Relaxed structures from a DFT study of Pt on Si's site at the 30° Shockley partial in Si (Fd-3m)

They can include metastable forms and reference structures, such as a clean host or a free molecule. Learned potentials proposed many of the starting structures, and made any amorphous part.

The defect in the dipole's cell (PtSi575, charge +1), relaxed in r2SCAN:
576
Lattice="20.5541 -18.8822 0.9265 19.5229 18.8822 -0.7957 0 0 15.3992" pbc="T T T"
Si 11.992 9.032 -0.328
Si 27.568 9.826 -0.256
Si 16.499 5.888 -0.157
Si 25.386 6.669 -0.165
Si 25.364 9.019 -0.18
Si 14.231 9.813 -0.213
Si 14.257 12.183 -0.201
Si 16.551 3.531 -0.087
Si 23.234 3.528 -0.064
Si 23.176 5.882 -0.121
Si 18.726 6.665 -0.126
Si 18.706 9.023 -0.145
Si 20.93 9.805 -0.137
Si 20.939 12.162 -0.112
Si 16.501 12.949 -0.128
Si 23.157 12.949 -0.135
Si 16.556 15.308 -0.057
Si 23.193 15.306 -0.069
Si 21.024 2.739 -0.044
Si 18.796 16.102 -0.029
Si 12.379 -0.41 0.141
Si 18.922 -0.398 0.082
Si 14.552 0.39 0.068
Si 21.129 0.385 0.064
Si 25.775 -2.747 0.249
Si 12.424 -2.777 0.267
Si 10.289 -6.033 0.44
Si 10.284 -3.724 0.438
Si 30.358 -3.407 0.399
Si 30.344 -5.815 0.48
Si 8.049 -6.724 0.558
Si 5.876 -2.77 0.669
Si 32.671 -2.661 0.654
Si 5.948 -0.389 0.845
Si 3.78 0.411 0.939
Si 39.521 -0.412 1.071
Si 37.318 0.387 1.115
Si 4.06 2.765 1.164
Si 6.329 3.532 1.241
Pt 32.765 -0.403 1.312
Si 6.377 5.898 1.317
Si 33.116 3.602 1.463
Si 33.136 5.942 1.495
Si 8.627 6.653 1.513
Si 28.705 6.717 1.626
Si 28.69 9.056 1.64
Si 10.877 9.853 1.566
Si 9.184 -0.621 1.716
Si 10.949 2.696 1.677
Si 30.913 2.869 1.719
Si 13.135 5.881 1.674
Si 26.51 5.894 1.748
Si 15.355 9.032 1.724
Si 13.173 3.518 1.758
Si 26.56 3.54 1.805
Si 19.844 5.879 1.808
Si 15.366 6.669 1.752
Si 22.062 6.662 1.802
Si 22.039 9.016 1.785
Si 17.589 9.808 1.775
Si 24.255 9.799 1.752
Si 24.254 12.149 1.773
Si 17.606 12.168 1.8
Si 19.835 12.952 1.82
Si 24.498 0.389 1.945
Si 17.682 2.743 1.86
Si 24.36 2.743 1.86
Si 19.901 3.524 1.868
Si 19.884 15.31 1.892
Si 22.109 16.106 1.877
Si 15.6 -0.4 2.041
Si 22.288 -0.401 1.979
Si 28.938 -0.368 1.974
Si 11.245 0.37 2.037
Si 17.807 0.39 2.003
Si 17.95 -16.128 2.106
Si 20.177 -15.324 2.083
Si 20.187 -3.535 2.111
Si 15.729 -2.754 2.128
Si 22.406 -2.754 2.115
Si 20.235 -12.966 2.158
Si 15.821 -12.16 2.213
Si 22.466 -12.18 2.169
Si 15.824 -9.81 2.237
Si 22.49 -9.819 2.197
Si 18.04 -9.028 2.196
Si 24.724 -9.038 2.241
Si 18.02 -6.673 2.181
Si 24.72 -6.674 2.217
Si 13.573 -5.905 2.246
Si 20.239 -5.891 2.169
Si 13.529 -3.552 2.193
Si 26.933 -3.519 2.205
Si 26.955 -5.884 2.291
Si 9.17 -2.881 2.328
Si 29.169 -2.696 2.282
Si 29.204 -9.844 2.394
Si 11.39 -9.066 2.358
Si 11.377 -6.727 2.375
Si 31.451 -6.641 2.444
Si 6.942 -5.954 2.5
Si 6.961 -3.615 2.544
Si 31.002 0.647 2.49
Si 33.685 -5.851 2.617
Si 33.73 -3.453 2.667
Si 7.252 0.369 2.694
Si 36.001 -2.756 2.792
Si 2.706 -0.407 2.855
Si 0.511 0.398 2.906
Si 36.148 -0.392 2.994
Si 7.476 2.709 3.149
Si 33.955 0.464 3.174
Si 34.173 2.811 3.374
Si 32.031 6.717 3.442
Si 9.747 3.436 3.533
Si 9.753 5.829 3.471
Si 11.992 9.038 3.519
Si 29.794 3.733 3.596
Si 29.788 6.038 3.569
Si 11.988 6.655 3.57
Si 14.225 9.835 3.626
Si 27.584 9.813 3.591
Si 14.241 12.214 3.635
Si 14.318 2.736 3.724
Si 27.663 2.773 3.738
Si 16.495 5.883 3.692
Si 23.186 5.881 3.725
Si 18.722 6.663 3.723
Si 25.397 6.673 3.679
Si 18.707 9.021 3.702
Si 25.37 9.024 3.667
Si 20.931 9.806 3.711
Si 20.945 12.164 3.734
Si 16.489 12.966 3.719
Si 23.167 12.951 3.711
Si 21.032 2.74 3.801
Si 16.545 3.525 3.764
Si 23.241 3.526 3.781
Si 16.54 15.327 3.794
Si 23.215 15.31 3.774
Si 18.779 16.109 3.825
Si 18.963 -0.396 3.918
Si 25.559 -0.398 3.909
Si 14.441 0.386 3.947
Si 21.17 0.387 3.899
Si 27.743 0.406 3.855
Si 21.268 -16.118 4
Si 23.511 -15.322 4.021
Si 19.063 -2.751 4.025
Si 12.227 -0.428 4.046
Si 16.874 -15.312 4.057
Si 16.914 -12.954 4.123
Si 23.574 -12.962 4.097
Si 19.135 -12.171 4.091
Si 19.148 -9.813 4.119
Si 21.373 -9.033 4.119
Si 21.358 -6.674 4.102
Si 16.907 -5.892 4.107
Si 23.586 -5.896 4.127
Si 16.853 -3.539 4.052
Si 23.541 -3.538 4.059
Si 12.417 -2.773 4.123
Si 25.767 -2.746 4.095
Si 25.817 -12.186 4.159
Si 25.846 -9.818 4.179
Si 14.716 -9.029 4.172
Si 14.696 -6.679 4.16
Si 28.1 -6.655 4.244
Si 12.511 -9.833 4.255
Si 28.087 -9.036 4.293
Si 10.247 -5.914 4.296
Si 30.336 -5.829 4.338
Si 10.226 -3.553 4.3
Si 30.356 -3.438 4.277
Si 8.047 -6.723 4.409
Si 5.917 -2.79 4.509
Si 32.631 -2.693 4.628
Si 6.127 -0.428 4.631
Si 3.917 0.392 4.739
Si 39.443 -0.402 4.93
Si 30.906 0.663 4.9
Si 37.23 0.404 4.986
Si 4.08 2.756 5.001
Si 32.956 -0.374 5.117
Si 6.343 3.521 5.073
Si 6.384 5.889 5.157
Si 33.122 3.653 5.314
Si 33.135 5.98 5.36
Si 8.63 6.647 5.358
Si 10.875 9.845 5.418
Si 10.921 2.682 5.542
Si 30.92 2.922 5.457
Si 13.126 5.871 5.524
Si 28.696 6.734 5.529
Si 28.687 9.068 5.517
Si 13.158 3.502 5.611
Si 26.502 5.902 5.606
Si 15.359 6.666 5.596
Si 22.065 6.661 5.647
Si 15.352 9.033 5.562
Si 22.039 9.015 5.632
Si 17.587 9.806 5.619
Si 24.255 9.796 5.6
Si 24.251 12.146 5.626
Si 17.607 12.167 5.638
Si 17.687 2.743 5.705
Si 24.349 2.745 5.718
Si 19.904 3.524 5.714
Si 26.545 3.548 5.657
Si 19.847 5.879 5.653
Si 19.837 12.952 5.662
Si 19.892 15.312 5.729
Si 22.119 16.108 5.714
Si 15.635 -0.4 5.845
Si 28.958 -0.352 5.755
Si 17.833 0.39 5.823
Si 24.465 0.39 5.832
Si 20.172 -15.323 5.938
Si 22.263 -0.401 5.852
Si 17.94 -16.117 5.966
Si 20.232 -12.963 6.009
Si 22.463 -12.176 6.022
Si 22.488 -9.815 6.048
Si 18.043 -9.022 6.049
Si 18.02 -6.669 6.036
Si 20.238 -5.89 6.021
Si 13.536 -3.555 6.042
Si 20.184 -3.534 5.963
Si 15.735 -2.754 5.969
Si 22.403 -2.755 5.966
Si 11.091 0.35 5.986
Si 15.828 -12.147 6.065
Si 15.827 -9.799 6.09
Si 24.722 -9.035 6.093
Si 24.719 -6.67 6.068
Si 13.579 -5.907 6.089
Si 26.953 -5.879 6.14
Si 26.925 -3.512 6.06
Si 29.158 -2.689 6.131
Si 29.203 -9.852 6.243
Si 11.39 -9.065 6.185
Si 11.38 -6.728 6.178
Si 31.448 -6.654 6.302
Si 9.146 -2.873 6.306
Si 6.937 -5.957 6.355
Si 6.944 -3.62 6.422
Si 33.691 -5.889 6.494
Si 33.727 -3.519 6.565
Si 2.758 -0.403 6.641
Si 7.089 0.396 6.644
Si 35.991 -2.762 6.659
Si 0.556 0.399 6.701
Si 36.153 -0.4 6.932
Si 9.141 -0.62 6.957
Si 7.446 2.725 7.018
Si 33.957 0.429 7.093
Si 34.159 2.79 7.205
Si 9.744 5.83 7.325
Si 32.025 6.735 7.305
Si 9.73 3.442 7.389
Si 29.837 3.586 7.441
Si 29.821 5.937 7.423
Si 11.983 6.648 7.421
Si 11.992 9.027 7.368
Si 27.568 9.83 7.447
Si 16.5 5.887 7.535
Si 25.385 6.672 7.534
Si 18.708 9.021 7.548
Si 25.363 9.022 7.52
Si 14.233 9.806 7.478
Si 14.26 12.173 7.488
Si 14.332 2.736 7.57
Si 27.657 2.773 7.583
Si 16.553 3.53 7.608
Si 23.23 3.528 7.634
Si 23.175 5.882 7.577
Si 18.727 6.664 7.57
Si 20.931 9.804 7.559
Si 20.94 12.162 7.582
Si 16.502 12.948 7.565
Si 23.159 12.949 7.561
Si 16.561 15.308 7.636
Si 23.195 15.306 7.626
Si 25.626 -0.394 7.748
Si 27.828 0.425 7.676
Si 21.022 2.74 7.654
Si 18.802 16.103 7.669
Si 21.282 -16.118 7.841
Si 12.38 -0.41 7.84
Si 18.923 -0.397 7.779
Si 14.554 0.389 7.767
Si 21.131 0.385 7.759
Si 16.859 -15.313 7.914
Si 23.523 -15.326 7.859
Si 23.579 -12.966 7.94
Si 19.132 -12.174 7.944
Si 16.845 -3.535 7.904
Si 23.537 -3.536 7.91
Si 19.055 -2.751 7.877
Si 25.762 -2.746 7.948
Si 16.91 -12.956 7.977
Si 25.822 -12.195 8.003
Si 19.149 -9.815 7.97
Si 25.846 -9.825 8.027
Si 14.71 -9.029 8.026
Si 21.373 -9.033 7.971
Si 14.686 -6.679 8.014
Si 21.359 -6.674 7.953
Si 16.898 -5.89 7.96
Si 23.585 -5.894 7.977
Si 12.425 -2.778 7.967
Si 12.493 -9.806 8.114
Si 28.084 -9.042 8.141
Si 28.09 -6.661 8.094
Si 10.291 -6.035 8.142
Si 10.285 -3.726 8.138
Si 30.331 -3.446 8.133
Si 30.325 -5.837 8.19
Si 8.048 -6.721 8.259
Si 5.877 -2.772 8.365
Si 32.601 -2.716 8.498
Si 5.945 -0.39 8.537
Si 3.777 0.41 8.628
Si 39.555 -0.412 8.76
Si 37.368 0.395 8.81
Si 4.058 2.763 8.862
Si 6.327 3.529 8.939
Si 32.818 -0.381 8.998
Si 6.375 5.893 9.016
Si 33.116 3.611 9.17
Si 33.134 5.949 9.204
Si 8.624 6.645 9.213
Si 28.696 6.733 9.341
Si 10.876 9.835 9.266
Si 9.181 -0.622 9.414
Si 10.948 2.694 9.376
Si 30.907 2.88 9.388
Si 13.135 5.878 9.371
Si 15.369 6.659 9.446
Si 15.361 9.018 9.414
Si 28.686 9.068 9.35
Si 13.173 3.515 9.457
Si 26.546 3.548 9.509
Si 19.844 5.88 9.507
Si 26.503 5.902 9.452
Si 22.062 6.662 9.502
Si 22.038 9.016 9.484
Si 17.592 9.8 9.469
Si 24.254 9.8 9.452
Si 24.253 12.15 9.472
Si 17.613 12.159 9.49
Si 19.84 12.948 9.516
Si 17.682 2.745 9.56
Si 24.35 2.746 9.563
Si 19.901 3.524 9.569
Si 19.894 15.306 9.586
Si 22.116 16.105 9.573
Si 15.602 -0.399 9.741
Si 22.273 -0.401 9.683
Si 28.833 -0.377 9.664
Si 11.243 0.368 9.736
Si 17.81 0.391 9.703
Si 24.475 0.391 9.654
Si 17.964 -16.119 9.806
Si 20.187 -15.322 9.782
Si 20.182 -3.536 9.812
Si 15.73 -2.753 9.829
Si 22.4 -2.755 9.816
Si 20.24 -12.964 9.857
Si 15.822 -12.158 9.919
Si 22.469 -12.181 9.869
Si 15.824 -9.808 9.94
Si 22.488 -9.82 9.898
Si 18.04 -9.027 9.898
Si 24.72 -9.042 9.941
Si 18.019 -6.673 9.883
Si 24.711 -6.679 9.918
Si 13.574 -5.904 9.949
Si 20.237 -5.892 9.87
Si 13.53 -3.551 9.894
Si 26.904 -3.529 9.911
Si 26.942 -5.892 9.992
Si 9.169 -2.881 10.028
Si 29.127 -2.708 9.989
Si 30.894 0.616 9.978
Si 29.2 -9.855 10.094
Si 11.39 -9.062 10.069
Si 11.377 -6.724 10.082
Si 31.452 -6.666 10.145
Si 6.941 -5.954 10.202
Si 6.96 -3.615 10.245
Si 33.703 -5.919 10.33
Si 33.751 -3.557 10.39
Si 7.246 0.367 10.391
Si 36.017 -2.786 10.494
Si 2.72 -0.408 10.552
Si 0.531 0.396 10.603
Si 36.294 -0.433 10.718
Si 34.132 0.368 10.829
Si 7.473 2.706 10.848
Si 34.199 2.747 11.037
Si 9.745 3.432 11.233
Si 9.751 5.823 11.171
Si 32.034 6.701 11.156
Si 11.993 9.025 11.219
Si 29.796 3.712 11.282
Si 29.79 6.021 11.269
Si 11.987 6.645 11.27
Si 14.237 9.793 11.326
Si 27.581 9.816 11.3
Si 14.266 12.154 11.332
Si 14.318 2.737 11.425
Si 27.656 2.769 11.431
Si 16.494 5.883 11.393
Si 23.183 5.882 11.428
Si 18.722 6.662 11.423
Si 25.393 6.676 11.384
Si 18.706 9.02 11.402
Si 25.368 9.026 11.37
Si 20.93 9.805 11.411
Si 20.945 12.163 11.434
Si 16.503 12.936 11.416
Si 23.167 12.95 11.412
Si 21.03 2.741 11.505
Si 16.545 3.525 11.464
Si 23.238 3.527 11.486
Si 16.565 15.293 11.485
Si 23.215 15.309 11.475
Si 18.797 16.098 11.521
Si 18.962 -0.396 11.623
Si 25.533 -0.399 11.621
Si 14.442 0.387 11.647
Si 21.169 0.387 11.608
Si 27.705 0.403 11.56
Si 21.271 -16.119 11.702
Si 23.512 -15.324 11.722
Si 19.062 -2.751 11.727
Si 12.227 -0.427 11.746
Si 16.879 -15.324 11.757
Si 16.917 -12.966 11.824
Si 23.574 -12.964 11.798
Si 19.135 -12.177 11.792
Si 19.147 -9.819 11.82
Si 21.371 -9.036 11.82
Si 21.354 -6.678 11.803
Si 16.906 -5.894 11.809
Si 23.58 -5.9 11.828
Si 16.852 -3.54 11.754
Si 23.528 -3.543 11.762
Si 12.417 -2.772 11.824
Si 25.748 -2.748 11.8
Si 25.816 -12.19 11.859
Si 25.843 -9.822 11.879
Si 14.715 -9.033 11.875
Si 14.695 -6.682 11.862
Si 28.093 -6.666 11.941
Si 12.513 -9.844 11.964
Si 28.083 -9.044 11.992
Si 10.245 -5.91 11.999
Si 30.33 -5.85 12.031
Si 10.225 -3.55 12.001
Si 30.344 -3.465 11.965
Si 8.045 -6.72 12.113
Si 5.917 -2.79 12.211
Si 32.632 -2.763 12.301
Si 6.127 -0.428 12.334
Si 3.916 0.391 12.445
Si 30.957 0.593 12.433
Si 39.499 -0.416 12.644
Si 33.005 -0.448 12.709
Si 37.305 0.381 12.698
Si 4.079 2.755 12.704
Si 6.342 3.519 12.774
Si 6.383 5.888 12.858
Si 33.144 3.563 13.006
Si 30.936 2.843 13.108
Si 33.147 5.914 13.057
Si 8.629 6.644 13.059
Si 10.874 9.836 13.117
Si 10.921 2.682 13.242
Si 13.126 5.87 13.227
Si 28.703 6.716 13.232
Si 28.69 9.055 13.219
Si 13.158 3.502 13.313
Si 26.504 5.897 13.307
Si 15.36 6.66 13.302
Si 22.062 6.662 13.35
Si 15.355 9.024 13.273
Si 22.037 9.016 13.334
Si 17.589 9.801 13.323
Si 24.252 9.798 13.303
Si 24.249 12.147 13.328
Si 17.611 12.16 13.346
Si 29.001 -0.36 13.405
Si 17.686 2.745 13.407
Si 24.353 2.743 13.42
Si 19.903 3.526 13.417
Si 26.551 3.544 13.358
Si 19.845 5.881 13.356
Si 19.84 12.948 13.366
Si 19.895 15.306 13.435
Si 22.121 16.107 13.417
Si 15.634 -0.4 13.546
Si 17.831 0.392 13.526
Si 20.171 -15.327 13.642
Si 22.266 -0.402 13.564
Si 24.469 0.389 13.551
Si 17.943 -16.133 13.669
Si 20.232 -12.968 13.711
Si 22.462 -12.178 13.723
Si 22.488 -9.817 13.749
Si 18.039 -9.031 13.75
Si 18.017 -6.676 13.737
Si 20.235 -5.894 13.723
Si 13.535 -3.555 13.742
Si 20.182 -3.537 13.665
Si 15.734 -2.754 13.67
Si 22.4 -2.756 13.671
Si 11.09 0.35 13.686
Si 15.824 -12.168 13.764
Si 15.824 -9.815 13.79
Si 24.722 -9.036 13.793
Si 24.719 -6.673 13.767
Si 13.577 -5.908 13.789
Si 26.953 -5.881 13.837
Si 26.921 -3.515 13.752
Si 29.155 -2.694 13.812
Si 29.201 -9.856 13.942
Si 11.389 -9.067 13.886
Si 11.38 -6.73 13.877
Si 31.448 -6.666 13.995
Si 9.144 -2.87 14.006
Si 6.935 -5.955 14.058
Si 6.942 -3.618 14.125
Si 33.706 -5.949 14.17
Si 33.757 -3.6 14.212
Si 36.014 -2.803 14.337
Si 7.089 0.397 14.347
Si 2.765 -0.405 14.356
Si 0.565 0.394 14.425
Si 36.173 -0.444 14.596
Si 9.14 -0.618 14.659
Si 7.446 2.726 14.719
Si 33.932 0.23 14.769
Si 34.125 2.657 14.924
Si 9.745 5.832 15.026
Si 32.033 6.711 14.989
Si 9.731 3.444 15.09
Si 29.869 3.524 15.124
Si 29.839 5.891 15.112
Si 11.983 6.651 15.122
Si 14.331 2.737 15.271
Si 27.674 2.761 15.276
Si 27.908 0.418 15.369
Si 21.282 -16.119 15.545
Si 25.679 -0.394 15.45
Si 16.822 -15.364 15.615
Si 23.523 -15.325 15.562
Si 23.581 -12.963 15.642
Si 19.118 -12.192 15.643
Si 16.844 -3.537 15.605
Si 23.545 -3.535 15.61
Si 19.054 -2.752 15.578
Si 16.893 -12.992 15.676
Si 25.825 -12.191 15.703
Si 19.142 -9.829 15.669
Si 25.851 -9.819 15.726
Si 14.709 -9.035 15.722
Si 21.368 -9.039 15.67
Si 14.685 -6.684 15.712
Si 21.359 -6.678 15.652
Si 16.896 -5.893 15.659
Si 23.588 -5.895 15.677
Si 12.496 -9.823 15.804
Si 28.092 -9.033 15.84
Si 28.102 -6.647 15.789
